Relaxed point defects in InAsO4 (Cmcm)

Each is one defect in a periodic cell, named by the atoms that it adds and removes. Nearby atoms may have rearranged, and its site needn't be the most stable one. Unless it was free, the lattice is the bulk crystal's, which may come from another functional.

One interstitial As atom (As17In16O64, charge +3), loosely relaxed in r2SCAN:
97
Lattice="11.1723 0 0 5.5862 -8.2021 -6.8627 5.5862 8.2021 -6.8627" pbc="T T T"
In 11.163 0.013 -13.713
In 16.776 0.009 -13.712
As 19.554 -1.19 -12.011
As 13.968 -1.054 -12.011
O 18.158 -0.183 -12.012
O 20.95 -0.183 -12.014
O 12.549 -0.1 -12.01
O 15.387 -0.098 -12.013
O 19.559 -2.012 -10.551
O 13.974 -1.891 -10.56
O 11.157 2.088 -10.551
O 16.78 2.092 -10.554
In 11.157 0.004 -10.312
In 16.776 0.007 -10.311
In 13.966 4.027 -10.306
In 8.376 -4.07 -10.248
In 13.953 -3.905 -10.207
O 13.97 1.971 -10.093
O 11.189 -2.078 -9.995
O 16.758 -2.075 -10
O 8.382 2.012 -10.025
O 15.353 -3.891 -8.551
O 12.581 0.168 -8.623
O 15.356 0.172 -8.618
As 8.383 1.146 -8.612
As 13.968 1.185 -8.624
O 9.774 4.307 -8.609
O 12.575 4.274 -8.603
O 15.36 4.273 -8.603
O 18.159 4.306 -8.604
As 11.192 5.298 -8.614
As 16.741 5.298 -8.61
O 6.98 -3.933 -8.549
O 9.765 -3.921 -8.546
O 12.565 -3.901 -8.543
As 11.151 -2.903 -8.538
As 16.773 -2.903 -8.545
O 6.973 0.184 -8.535
O 9.792 0.183 -8.533
O 13.958 2.031 -7.172
O 8.38 2.078 -7.155
O 11.162 6.129 -7.161
O 16.765 6.132 -7.16
O 8.381 -6.234 -7.064
O 13.971 -6.196 -7.135
O 11.131 -2.058 -7.086
O 16.798 -2.06 -7.091
In 11.322 0.001 -6.919
In 16.622 0.001 -6.918
In 13.967 4.123 -6.902
In 8.382 4.29 -6.946
In 8.371 -4.18 -6.845
In 13.965 -4.11 -6.838
O 5.573 -6.106 -6.602
O 11.195 -6.11 -6.605
O 8.379 -2.056 -6.619
O 13.968 -2.006 -6.613
O 11.101 2.048 -6.567
O 5.65 2.05 -6.568
O 13.963 6.181 -6.602
O 8.38 6.305 -6.595
As 13.97 -1.203 -5.15
O 4.198 -0.178 -5.15
O 12.57 -0.176 -5.151
As 5.576 -5.284 -5.142
As 11.181 -5.285 -5.148
O 6.979 -4.269 -5.141
O 9.775 -4.275 -5.149
O 12.574 -4.262 -5.147
O 15.352 -4.267 -5.145
As 8.38 -1.326 -5.147
O 7.125 -0.045 -5.145
O 9.638 -0.046 -5.144
As 8.389 1.556 -5.138
As 5.545 2.93 -5.145
As 11.213 2.93 -5.146
O 7.06 3.816 -5.146
O 9.692 3.806 -5.143
O 12.579 3.938 -5.144
O 15.347 3.934 -5.143
O 8.384 -2.052 -3.672
O 13.968 -2 -3.684
O 5.66 2.041 -3.729
O 11.102 2.039 -3.731
In 13.961 -4.103 -3.453
In 5.445 -0.007 -3.381
In 11.322 -0.01 -3.382
O 5.634 -2.065 -3.208
O 11.137 -2.068 -3.206
O 2.796 2.039 -3.123
O 8.38 2.076 -3.14
O 6.973 0.179 -1.765
O 9.794 0.182 -1.765
O 1.41 0.171 -1.68
O 4.183 0.172 -1.679
As 8.382 1.14 -1.683
As 2.797 1.188 -1.675

One interstitial As atom (As17In16O64, charge +4, atomic moments summing to 0.9 μB), loosely relaxed in r2SCAN:
97
Lattice="11.1723 0 0 5.5862 -8.2021 -6.8627 5.5862 8.2021 -6.8627" pbc="T T T"
As 13.986 -1.224 -12.083
As 19.561 -1.244 -12.089
O 15.365 -0.193 -12.078
O 18.176 -0.219 -12.062
O 20.937 -0.21 -12.08
O 12.598 -0.212 -12.047
O 13.982 -2.079 -10.64
O 19.632 -2.076 -10.629
O 11.174 2.022 -10.608
O 16.782 2.175 -10.547
In 11.147 -0.111 -10.439
In 16.745 0.1 -10.45
O 13.904 2.062 -10.359
In 14.056 -4.094 -10.285
O 8.441 1.989 -10.258
In 8.406 4.067 -10.288
O 11.208 -2.181 -10.089
O 16.852 -1.941 -10.042
As 13.8 1.205 -8.961
O 15.146 0.108 -8.944
As 8.565 1.223 -8.807
O 9.841 0.13 -8.666
O 12.464 0.193 -8.71
O 18.269 0.227 -8.75
As 11.231 -2.925 -8.593
O 9.819 4.144 -8.582
O 6.994 4.215 -8.574
O 12.593 4.162 -8.586
O 15.394 4.225 -8.598
As 11.201 5.192 -8.567
As 16.785 5.276 -8.571
O 9.816 -3.912 -8.541
O 12.672 -3.874 -8.548
As 16.867 -2.645 -8.546
O 7.069 -3.615 -8.424
O 15.43 -3.52 -8.365
O 14.076 1.856 -7.383
O 8.343 1.914 -7.264
O 11.236 -2.04 -7.159
O 16.895 -1.346 -7.203
O 11.188 6.086 -7.164
O 8.393 -6.16 -7.059
O 13.982 -6.103 -7.077
O 16.781 6.102 -7.118
As 6.984 0.014 -6.864
In 11.18 -0.001 -6.863
In 15.175 -0.005 -6.863
In 13.996 4.038 -6.922
In 8.445 4.102 -6.908
In 8.445 -4.105 -6.815
In 13.993 -4.041 -6.804
O 13.984 6.102 -6.654
O 8.394 6.157 -6.67
O 5.604 -6.099 -6.613
O 11.188 -6.087 -6.554
O 11.229 2.039 -6.567
O 8.356 -1.93 -6.461
O 5.716 1.35 -6.527
O 14.074 -1.862 -6.342
O 15.429 3.522 -5.358
O 7.07 3.615 -5.302
As 5.611 -5.276 -5.159
O 6.992 -4.217 -5.152
As 5.694 2.648 -5.177
O 9.819 3.918 -5.184
O 12.674 3.868 -5.181
As 11.201 -5.196 -5.149
O 4.222 -4.223 -5.131
O 12.594 -4.166 -5.134
O 9.82 -4.149 -5.136
O 9.842 -0.134 -5.064
As 11.23 2.925 -5.132
O 7.101 -0.223 -4.985
O 12.472 -0.186 -5.017
As 8.564 -1.227 -4.928
As 13.804 -1.205 -4.766
O 3.984 -0.118 -4.786
O 5.681 1.936 -3.686
O 11.205 2.181 -3.636
O 8.434 -1.984 -3.47
In 8.4 -4.065 -3.437
O 13.901 -2.062 -3.368
In 2.877 4.101 -3.439
In 5.577 -0.107 -3.28
In 11.147 0.108 -3.293
O 5.607 -2.182 -3.171
O 11.172 -2.026 -3.123
O 2.806 2.084 -3.088
O 8.458 2.081 -3.101
O 1.423 0.214 -1.685
O 4.194 0.193 -1.651
O 7.003 0.219 -1.668
O 9.763 0.212 -1.652
As 2.814 1.224 -1.647
As 8.387 1.245 -1.644
In 0.027 0.002 -0.003
In 5.604 0.001 -0.001

One interstitial In atom (As16In17O64, charge +3), loosely relaxed in r2SCAN:
97
Lattice="11.1723 0 0 5.5862 -8.2021 -6.8627 5.5862 8.2021 -6.8627" pbc="T T T"
As 19.554 -1.177 -12.01
As 13.967 -1.018 -12.008
O 9.785 -0.183 -12.009
O 18.149 -0.184 -12.01
O 12.544 -0.076 -12.009
O 15.392 -0.08 -12.008
O 19.551 -2.01 -10.554
O 13.965 -1.871 -10.565
O 11.151 2.096 -10.549
O 16.78 2.093 -10.548
In 11.158 0.02 -10.292
In 16.777 0.015 -10.291
In 13.966 4.031 -10.314
In 8.375 -4.064 -10.245
In 13.976 -3.863 -10.169
O 13.965 1.973 -10.062
O 11.192 -2.067 -9.993
O 16.738 -2.073 -9.985
O 8.38 2.001 -10.035
O 6.99 -3.935 -8.555
O 9.773 -3.932 -8.563
O 12.572 0.178 -8.586
O 15.354 0.169 -8.591
As 8.379 1.168 -8.603
As 13.966 1.188 -8.589
O 9.779 4.305 -8.616
O 12.574 4.268 -8.6
O 15.358 4.269 -8.599
O 18.155 4.303 -8.615
As 11.196 5.293 -8.621
As 16.737 5.292 -8.621
O 12.571 -3.896 -8.547
O 15.367 -3.9 -8.538
As 11.152 -2.909 -8.544
As 16.784 -2.912 -8.534
O 6.974 0.199 -8.514
O 9.779 0.191 -8.519
O 8.392 2.152 -7.186
O 11.153 6.131 -7.169
O 16.781 6.131 -7.169
O 8.38 -6.23 -7.096
O 13.964 -6.199 -7.123
O 11.132 -2.091 -7.079
O 16.805 -2.09 -7.072
O 13.984 2.047 -7.144
In 8.381 4.34 -6.989
In 11.19 -8.187 -6.865
In 16.746 -8.186 -6.864
In 11.278 -0.038 -6.89
In 16.635 -0.038 -6.89
In 13.961 4.14 -6.912
In 8.385 -4.171 -6.844
In 13.963 -4.115 -6.832
O 5.566 -6.11 -6.608
O 11.194 -6.11 -6.606
O 8.385 -2.059 -6.612
O 13.969 -2.014 -6.609
O 5.66 2.023 -6.559
O 11.141 2.029 -6.574
O 13.968 6.193 -6.603
O 8.381 6.331 -6.589
As 5.578 -5.287 -5.148
As 11.182 -5.289 -5.145
O 6.985 -4.285 -5.148
O 9.776 -4.285 -5.147
O 12.574 -4.268 -5.146
O 15.358 -4.267 -5.15
As 8.379 -1.3 -5.147
As 13.961 -1.21 -5.146
O 12.566 -0.185 -5.147
O 15.352 -0.177 -5.146
O 7.077 -0.084 -5.146
O 9.668 -0.071 -5.147
In 8.353 1.721 -5.149
As 5.513 2.9 -5.142
As 11.247 2.895 -5.149
O 7.108 3.695 -5.144
O 9.648 3.68 -5.15
O 4.191 3.958 -5.148
O 12.562 3.966 -5.147
O 8.384 -2.058 -3.681
O 13.968 -2.015 -3.684
O 5.647 2.027 -3.722
O 11.133 2.032 -3.723
In 13.968 -4.117 -3.463
In 5.468 -0.038 -3.403
In 11.282 -0.034 -3.404
O 5.634 -2.09 -3.221
O 11.133 -2.089 -3.219
O 2.801 2.045 -3.151
O 8.389 2.15 -3.109
O 6.978 0.196 -1.78
O 9.782 0.194 -1.774
O 1.402 0.174 -1.707
O 4.184 0.171 -1.704
As 2.794 1.187 -1.705
As 8.38 1.168 -1.69

One interstitial In atom (As16In17O64, charge +1), loosely relaxed in r2SCAN:
97
Lattice="11.1723 0 0 5.5862 -8.2021 -6.8627 5.5862 8.2021 -6.8627" pbc="T T T"
As 19.554 -1.186 -12.012
As 13.967 -0.993 -12.01
O 9.79 -0.194 -12.012
O 18.145 -0.195 -12.012
O 12.532 -0.063 -12.009
O 15.405 -0.067 -12.01
O 19.552 -2.009 -10.551
O 13.966 -1.832 -10.559
O 16.783 2.082 -10.55
O 11.15 2.085 -10.55
In 8.381 -4.083 -10.254
In 11.154 -0.001 -10.29
In 16.784 -0.006 -10.29
In 13.967 4 -10.308
In 13.976 -3.851 -10.188
O 13.968 1.936 -10.063
O 8.381 1.983 -10.071
O 11.19 -2.096 -9.995
O 16.745 -2.1 -9.989
O 6.995 -3.963 -8.559
O 9.772 -3.96 -8.562
O 12.568 0.144 -8.587
O 15.365 0.137 -8.592
As 13.969 1.146 -8.589
As 8.382 1.164 -8.624
O 12.579 4.241 -8.599
O 15.356 4.242 -8.599
O 9.772 4.293 -8.623
O 18.16 4.297 -8.626
As 11.198 5.267 -8.624
As 16.734 5.272 -8.625
O 12.579 -3.907 -8.54
O 15.363 -3.909 -8.532
As 11.153 -2.933 -8.539
As 16.788 -2.935 -8.533
O 6.974 0.186 -8.535
O 9.787 0.181 -8.54
O 13.98 2.015 -7.152
O 8.39 2.163 -7.222
O 11.157 6.104 -7.168
O 16.777 6.106 -7.168
O 8.382 -6.268 -7.099
O 13.965 -6.217 -7.095
O 11.127 -2.103 -7.082
O 16.812 -2.104 -7.078
In 8.381 4.356 -6.974
In 8.386 -4.204 -6.851
In 11.262 -0.037 -6.884
In 16.664 -0.038 -6.884
In 13.965 4.12 -6.906
In 13.966 -4.127 -6.836
O 5.566 -6.118 -6.609
O 11.198 -6.119 -6.61
O 8.386 -2.099 -6.612
O 13.969 -2.025 -6.604
O 5.656 2.028 -6.554
O 11.135 2.036 -6.572
O 13.969 6.194 -6.61
O 8.381 6.374 -6.601
O 9.69 -0.113 -5.151
In 8.367 1.713 -5.155
As 11.241 2.924 -5.154
O 9.653 3.73 -5.151
As 5.578 -5.298 -5.148
As 11.186 -5.302 -5.149
O 6.993 -4.308 -5.149
O 9.772 -4.309 -5.147
O 12.572 -4.273 -5.148
O 15.363 -4.271 -5.15
As 8.381 -1.325 -5.148
As 13.965 -1.206 -5.147
O 12.569 -0.185 -5.148
O 15.36 -0.182 -5.149
O 7.065 -0.122 -5.148
As 5.522 2.925 -5.141
O 7.109 3.734 -5.147
O 12.6 3.956 -5.15
O 15.333 3.952 -5.15
O 8.383 -2.097 -3.683
O 13.968 -2.026 -3.69
O 5.635 2.036 -3.723
O 11.127 2.039 -3.733
In 13.968 -4.128 -3.461
In 5.498 -0.038 -3.413
In 11.262 -0.032 -3.414
O 5.64 -2.104 -3.217
O 11.126 -2.099 -3.218
O 2.795 2.015 -3.147
O 8.384 2.157 -3.083
O 6.975 0.182 -1.76
O 9.788 0.183 -1.759
O 1.396 0.141 -1.709
O 4.193 0.14 -1.709
As 2.795 1.146 -1.71
As 8.381 1.163 -1.677
In 5.607 -0.004 -0.008
In 11.156 -0.002 -0.007

One interstitial In atom (As16In17O64, charge +2, atomic moments summing to 0.7 μB), loosely relaxed in r2SCAN:
97
Lattice="11.1723 0 0 5.5862 -8.2021 -6.8627 5.5862 8.2021 -6.8627" pbc="T T T"
As 19.554 -1.191 -12.012
As 13.967 -1.005 -12.009
O 9.787 -0.197 -12.011
O 18.147 -0.198 -12.012
O 12.537 -0.071 -12.009
O 15.4 -0.074 -12.01
O 19.552 -2.018 -10.553
O 13.966 -1.851 -10.562
O 11.149 2.084 -10.549
O 16.784 2.081 -10.549
In 8.38 -4.083 -10.252
In 11.153 0.002 -10.292
In 16.782 -0.002 -10.291
In 13.968 4.006 -10.312
In 13.974 -3.858 -10.181
O 13.967 1.944 -10.064
O 8.38 1.988 -10.055
O 11.191 -2.089 -9.995
O 16.744 -2.093 -9.988
O 6.992 -3.958 -8.558
O 9.773 -3.953 -8.562
O 15.361 0.144 -8.592
O 12.57 0.151 -8.589
As 8.381 1.164 -8.614
As 13.968 1.156 -8.591
O 12.577 4.249 -8.601
O 15.359 4.248 -8.6
O 9.777 4.297 -8.622
O 18.159 4.298 -8.622
As 11.2 5.277 -8.625
As 16.736 5.277 -8.623
O 12.576 -3.905 -8.543
O 15.364 -3.908 -8.536
As 11.152 -2.926 -8.542
As 16.787 -2.93 -8.534
O 6.975 0.189 -8.526
O 9.783 0.184 -8.53
O 13.978 2.021 -7.151
O 8.388 2.156 -7.205
O 11.157 6.111 -7.169
O 16.778 6.113 -7.169
O 8.383 -6.258 -7.097
O 13.966 -6.211 -7.108
O 11.128 -2.102 -7.082
O 16.811 -2.103 -7.076
In 8.383 4.349 -6.982
In 11.271 -0.042 -6.888
In 16.653 -0.043 -6.887
In 13.965 4.12 -6.91
In 8.385 -4.196 -6.848
In 13.965 -4.124 -6.834
O 5.565 -6.12 -6.609
O 11.199 -6.12 -6.61
O 8.385 -2.088 -6.613
O 13.969 -2.023 -6.608
O 5.658 2.021 -6.558
O 11.131 2.027 -6.574
O 13.969 6.185 -6.608
O 8.382 6.356 -6.597
In 8.367 1.709 -5.153
As 11.242 2.907 -5.153
O 9.653 3.708 -5.152
O 15.348 3.947 -5.15
O 12.585 3.951 -5.15
As 5.578 -5.3 -5.148
As 11.186 -5.303 -5.148
O 6.991 -4.306 -5.149
O 9.775 -4.306 -5.148
O 12.573 -4.275 -5.148
O 15.363 -4.274 -5.15
As 8.381 -1.321 -5.148
As 13.964 -1.212 -5.147
O 12.569 -0.189 -5.148
O 15.358 -0.184 -5.148
O 7.072 -0.111 -5.148
O 9.683 -0.103 -5.149
As 5.522 2.908 -5.143
O 7.109 3.714 -5.147
O 8.383 -2.087 -3.683
O 13.968 -2.024 -3.688
O 5.641 2.029 -3.722
O 11.125 2.03 -3.73
In 13.969 -4.126 -3.463
In 5.488 -0.041 -3.41
In 11.272 -0.038 -3.41
O 5.64 -2.1 -3.221
O 11.128 -2.099 -3.219
O 2.797 2.022 -3.149
O 8.385 2.152 -3.096
O 6.978 0.186 -1.77
O 9.786 0.186 -1.768
O 1.4 0.149 -1.709
O 4.191 0.148 -1.708
As 2.796 1.157 -1.708
As 8.382 1.163 -1.684
In 5.607 0 -0.006
In 11.157 0.001 -0.005

O in place of one As atom (As15In16O65, charge +1), loosely relaxed in r2SCAN:
96
Lattice="11.1723 0 0 5.5862 -8.2021 -6.8627 5.5862 8.2021 -6.8627" pbc="T T T"
As 13.971 -1.184 -12.011
As 19.575 -1.181 -12.017
O 9.82 -0.171 -12.017
O 12.564 -0.167 -12.009
O 15.372 -0.185 -12.013
O 18.182 -0.166 -12.016
O 11.17 2.267 -10.799
O 13.956 -2.018 -10.561
O 19.564 -2.014 -10.568
O 16.756 2.055 -10.56
In 11.205 0.003 -10.299
In 16.778 -0.026 -10.304
In 19.5 4.084 -10.251
O 11.164 -2.076 -10.023
O 16.751 -2.096 -10.032
O 8.449 2.006 -10.049
O 13.826 1.987 -10.042
O 9.746 -3.925 -8.577
O 12.551 -3.946 -8.601
O 15.344 -3.918 -8.568
O 18.14 -3.941 -8.588
As 11.153 -2.932 -8.586
As 16.753 -2.921 -8.572
O 6.997 0.181 -8.593
O 9.817 0.198 -8.604
O 12.552 0.17 -8.581
O 15.37 0.196 -8.599
As 8.396 1.178 -8.588
As 13.959 1.177 -8.578
O 9.747 4.291 -8.578
O 12.542 4.259 -8.574
O 15.313 4.278 -8.623
O 18.119 4.252 -8.571
As 11.158 5.284 -8.578
As 16.721 5.267 -8.604
O 16.734 6.104 -7.152
O 8.279 -6.204 -7.121
O 14.07 -6.185 -7.103
O 11.196 -2.102 -7.127
O 16.785 -2.052 -7.143
O 8.386 2.023 -7.146
O 13.973 2.018 -7.135
O 11.162 6.117 -7.124
In 8.348 -4.117 -6.856
In 13.911 -4.113 -6.898
In 11.175 -0.023 -6.855
In 16.762 0.018 -6.872
In 8.356 4.103 -6.86
In 13.959 4.105 -6.88
In 5.625 8.179 -6.854
In 11.185 8.188 -6.859
O 11.187 -6.135 -6.603
O 14.026 -2.066 -6.579
O 8.421 -2.007 -6.614
O 5.593 2.089 -6.598
O 11.182 2.055 -6.603
O 8.355 6.188 -6.6
O 13.979 6.19 -6.605
O 5.69 -5.907 -6.228
O 7.027 -4.136 -5.197
As 8.383 -1.175 -5.155
O 6.979 -0.182 -5.153
As 11.173 2.908 -5.162
O 9.765 3.904 -5.159
O 12.568 3.919 -5.161
O 15.346 3.918 -5.15
O 4.862 -5.757 -5.121
As 11.172 -5.303 -5.146
O 4.262 -4.422 -5.132
O 9.79 -4.293 -5.148
O 12.598 -4.318 -5.143
As 13.993 -1.199 -5.145
O 4.201 -0.174 -5.147
O 9.784 -0.17 -5.143
O 12.577 -0.223 -5.146
As 5.579 2.922 -5.145
O 6.983 3.924 -5.141
O 14.031 -2.07 -3.716
O 8.402 -2.029 -3.711
O 5.588 2.08 -3.697
O 11.184 2.07 -3.711
In 8.289 -4.136 -3.477
In 5.602 0.008 -3.426
In 11.177 -0.004 -3.436
In 8.386 4.099 -3.44
In 13.944 4.102 -3.438
O 5.612 -2.061 -3.151
O 11.198 -2.081 -3.182
O 2.795 2.016 -3.167
O 8.399 2.02 -3.145
O 4.198 0.189 -1.708
O 7.003 0.192 -1.698
O 9.827 0.203 -1.679
O 12.547 0.193 -1.702
As 2.795 1.181 -1.719
As 8.406 1.184 -1.698

O in place of one As atom (As15In16O65, charge -1), loosely relaxed in r2SCAN:
96
Lattice="11.1723 0 0 5.5862 -8.2021 -6.8627 5.5862 8.2021 -6.8627" pbc="T T T"
As 13.979 -1.239 -12.009
As 19.54 -1.241 -12.01
O 9.784 -0.259 -12.01
O 12.562 -0.257 -12.008
O 15.36 -0.218 -12.008
O 18.159 -0.22 -12.009
O 11.152 2.017 -10.835
O 13.963 -2.064 -10.555
O 19.554 -2.066 -10.555
O 16.754 2.042 -10.572
In 11.172 -0.103 -10.317
In 16.761 -0.012 -10.299
O 16.761 -2.089 -10.063
O 11.171 -2.17 -10.013
O 8.444 2.041 -10.042
O 13.891 2.039 -10.043
O 15.363 -3.919 -8.594
O 18.154 -3.923 -8.593
As 16.76 -2.916 -8.602
O 9.81 0.191 -8.614
O 12.536 0.184 -8.617
O 15.357 0.188 -8.603
O 18.16 0.191 -8.602
As 8.395 1.187 -8.611
As 13.949 1.182 -8.615
O 15.341 4.248 -8.629
O 9.778 4.282 -8.564
O 12.569 4.282 -8.567
O 18.177 4.252 -8.631
As 16.758 5.23 -8.621
As 11.173 5.287 -8.557
O 9.756 -3.955 -8.528
O 12.591 -3.949 -8.525
As 11.172 -2.972 -8.537
O 16.761 -2.04 -7.184
O 8.316 -6.167 -7.115
O 14.042 -6.157 -7.114
O 11.168 -2.079 -7.127
O 8.383 1.994 -7.142
O 13.958 1.989 -7.145
O 16.759 6.034 -7.146
O 11.174 6.112 -7.095
In 11.177 -0.005 -6.86
In 16.757 0.009 -6.868
In 8.377 4.067 -6.887
In 13.967 4.062 -6.886
In 11.174 8.188 -6.856
In 8.307 -4.056 -6.797
In 14.035 -4.043 -6.795
In 5.587 8.1 -6.839
O 11.176 -6.162 -6.585
O 8.436 -1.913 -6.631
O 13.902 -1.897 -6.635
O 5.586 2.093 -6.606
O 11.172 2.086 -6.606
O 8.379 6.14 -6.602
O 13.969 6.136 -6.602
O 5.605 -6.185 -6.329
O 9.807 -4.273 -5.15
O 5.587 -5.49 -5.149
As 11.173 -5.292 -5.148
O 12.538 -4.274 -5.145
O 7.108 -4.011 -5.145
O 15.234 -3.97 -5.148
As 8.387 -1.138 -5.148
As 13.96 -1.135 -5.146
O 4.21 -0.148 -5.143
O 6.97 -0.142 -5.15
O 9.791 -0.119 -5.146
O 12.559 -0.109 -5.146
As 5.587 2.917 -5.149
As 11.172 2.908 -5.147
O 6.996 3.908 -5.148
O 9.763 3.904 -5.148
O 12.583 3.901 -5.146
O 15.35 3.908 -5.149
O 8.43 -1.91 -3.664
O 13.895 -1.903 -3.66
O 5.586 2.096 -3.69
O 11.169 2.085 -3.689
In 8.314 -4.052 -3.499
In 2.867 -4.05 -3.5
In 5.594 0.012 -3.425
In 11.178 -0.005 -3.433
In 2.8 4.061 -3.408
In 8.377 4.063 -3.408
O 11.164 -2.08 -3.169
O 2.789 1.989 -3.152
O 8.383 1.991 -3.15
O 5.582 -2.038 -3.112
O 1.367 0.185 -1.678
O 4.19 0.188 -1.692
O 6.992 0.19 -1.689
O 9.812 0.189 -1.679
As 2.782 1.181 -1.682
As 8.399 1.187 -1.679

O in place of one As atom (As15In16O65, charge -3), loosely relaxed in r2SCAN:
96
Lattice="11.1723 0 0 5.5862 -8.2021 -6.8627 5.5862 8.2021 -6.8627" pbc="T T T"
As 13.97 -1.219 -12.006
As 19.568 -1.208 -12.014
O 12.585 -0.228 -12.002
O 15.371 -0.208 -12.01
O 18.161 -0.209 -12.012
O 20.947 -0.198 -12.015
O 11.317 2.21 -10.841
O 14.005 -2.086 -10.575
O 19.55 -2.079 -10.585
O 16.78 2.03 -10.566
In 16.761 -0.014 -10.287
In 11.178 0.178 -10.306
O 16.776 -2.096 -10.098
O 11.169 -1.96 -10.015
O 8.446 2.142 -9.955
O 13.952 2.085 -9.93
O 12.547 -3.955 -8.678
O 18.122 -3.994 -8.669
O 9.753 -3.944 -8.669
As 16.751 -2.959 -8.66
As 11.15 -2.933 -8.656
O 15.345 -3.938 -8.646
O 9.798 0.22 -8.582
O 12.533 0.221 -8.564
O 15.373 0.179 -8.579
O 18.155 0.217 -8.598
As 8.397 1.213 -8.559
As 13.96 1.173 -8.525
O 6.957 4.239 -8.49
O 12.531 4.209 -8.49
O 9.755 4.264 -8.508
O 15.334 4.255 -8.5
As 11.16 5.244 -8.498
As 16.733 5.26 -8.512
O 8.384 -6.117 -7.238
O 14.049 -6.053 -7.206
O 16.794 -2.117 -7.231
O 11.198 -2.244 -7.142
O 8.359 1.992 -7.076
O 14.002 1.975 -7.054
O 11.184 6.109 -7.062
O 16.757 6.222 -7.144
In 5.605 -8.049 -6.854
In 8.28 -4.034 -6.867
In 13.942 -3.935 -6.88
O 8.568 -1.903 -6.81
O 13.816 -1.791 -6.838
In 11.159 -0.188 -6.772
In 5.595 -0.088 -6.828
In 13.952 4.049 -6.841
In 8.368 4.056 -6.841
O 11.203 -6.17 -6.593
O 5.599 2.005 -6.588
O 11.168 1.952 -6.594
O 8.41 6.126 -6.582
O 13.96 6.125 -6.581
O 5.805 -6.028 -6.298
O 4.998 -5.723 -5.172
O 7.331 -3.305 -5.156
O 6.963 -0.379 -5.152
As 11.165 2.789 -5.152
O 9.782 3.832 -5.152
O 12.548 3.835 -5.151
As 11.152 -5.315 -5.148
O 9.725 -4.387 -5.149
O 12.526 -4.305 -5.147
O 14.908 -3.244 -5.146
As 8.292 -1.53 -5.146
As 14.056 -1.469 -5.15
O 9.741 -0.381 -5.144
O 12.584 -0.354 -5.149
O 4.23 -0.338 -5.146
As 5.584 2.848 -5.148
O 4.2 3.875 -5.148
O 6.959 3.89 -5.147
O 5.6 2.002 -3.711
O 11.168 1.957 -3.706
O 8.552 -1.903 -3.481
O 13.813 -1.798 -3.463
In 11.167 -0.183 -3.522
In 5.608 -0.091 -3.469
In 8.378 4.046 -3.457
In 13.949 4.046 -3.46
In 8.265 -4.034 -3.437
In 13.948 -3.943 -3.417
O 11.189 -2.239 -3.157
O 2.83 1.97 -3.25
O 8.363 1.984 -3.218
O 5.611 -2.121 -3.068
As 2.797 1.17 -1.778
O 4.209 0.175 -1.725
O 6.991 0.214 -1.694
O 9.806 0.215 -1.712
O 12.544 0.215 -1.733
As 8.406 1.209 -1.732
In 5.586 -0.012 -0.009

O in place of one As atom (As15In16O65, charge -2, atomic moments summing to 0.9 μB), loosely relaxed in r2SCAN:
96
Lattice="11.1723 0 0 5.5862 -8.2021 -6.8627 5.5862 8.2021 -6.8627" pbc="T T T"
As 13.978 -1.244 -12.011
As 19.555 -1.222 -12.013
O 9.785 -0.211 -12.012
O 12.575 -0.241 -12.009
O 15.357 -0.217 -12.011
O 18.174 -0.196 -12.012
O 11.234 2.104 -10.844
O 13.972 -2.093 -10.572
O 19.554 -2.076 -10.577
O 16.743 2.039 -10.568
In 11.187 -0.024 -10.308
In 16.764 -0.006 -10.294
O 11.169 -2.11 -10.07
O 16.761 -2.089 -10.113
O 8.457 2.143 -9.991
O 13.873 2.132 -9.98
O 9.76 -3.996 -8.655
O 12.569 -3.995 -8.656
As 11.163 -3.002 -8.652
As 16.755 -2.935 -8.663
O 15.363 -3.939 -8.641
O 18.141 -3.948 -8.649
O 9.824 0.215 -8.638
O 12.526 0.213 -8.625
O 15.358 0.215 -8.619
O 18.164 0.217 -8.622
As 8.41 1.204 -8.6
As 13.941 1.2 -8.585
O 6.985 4.205 -8.506
O 15.349 4.209 -8.509
O 9.781 4.259 -8.514
O 12.559 4.26 -8.511
As 16.755 5.201 -8.51
As 11.17 5.269 -8.495
O 8.295 -6.075 -7.18
O 14.047 -6.056 -7.168
O 11.169 -2.235 -7.178
O 16.759 -2.082 -7.239
O 8.386 1.965 -7.109
O 13.969 1.97 -7.099
O 16.756 6.091 -7.09
O 11.173 6.117 -7.047
In 8.354 -3.958 -6.871
In 13.957 -3.926 -6.878
In 5.601 8.176 -6.853
O 8.541 -1.827 -6.822
O 13.788 -1.794 -6.826
In 11.17 -0.18 -6.782
In 5.584 -0.056 -6.841
In 8.394 4.026 -6.842
In 13.948 4.036 -6.841
O 11.163 -6.16 -6.591
O 5.591 2.03 -6.597
O 11.175 1.956 -6.601
O 8.385 6.111 -6.589
O 13.968 6.125 -6.585
O 5.682 -6.106 -6.319
O 5.201 -5.562 -5.157
As 8.285 -1.467 -5.151
O 9.751 -0.349 -5.153
As 11.173 2.781 -5.15
O 9.789 3.825 -5.151
As 11.166 -5.303 -5.147
O 9.777 -4.316 -5.149
O 12.561 -4.325 -5.145
O 7.368 -3.287 -5.148
O 14.941 -3.249 -5.149
As 14.047 -1.451 -5.147
O 4.217 -0.321 -5.149
O 6.944 -0.337 -5.15
O 12.574 -0.343 -5.144
As 5.585 2.861 -5.148
O 12.553 3.832 -5.15
O 4.193 3.877 -5.149
O 6.978 3.877 -5.148
O 5.592 2.028 -3.701
O 11.174 1.959 -3.699
O 8.547 -1.821 -3.48
O 13.795 -1.798 -3.469
In 11.157 -0.177 -3.515
In 5.584 -0.058 -3.457
In 8.396 4.025 -3.455
In 13.943 4.037 -3.457
In 8.359 -3.952 -3.426
In 2.795 -3.929 -3.418
O 2.797 1.969 -3.2
O 8.387 1.965 -3.189
O 11.172 -2.232 -3.12
O 5.582 -2.083 -3.059
O 4.185 0.214 -1.681
O 6.99 0.219 -1.674
O 9.819 0.213 -1.658
O 12.523 0.214 -1.674
As 2.767 1.198 -1.714
As 8.408 1.207 -1.696
In 5.587 -0.003 -0.004
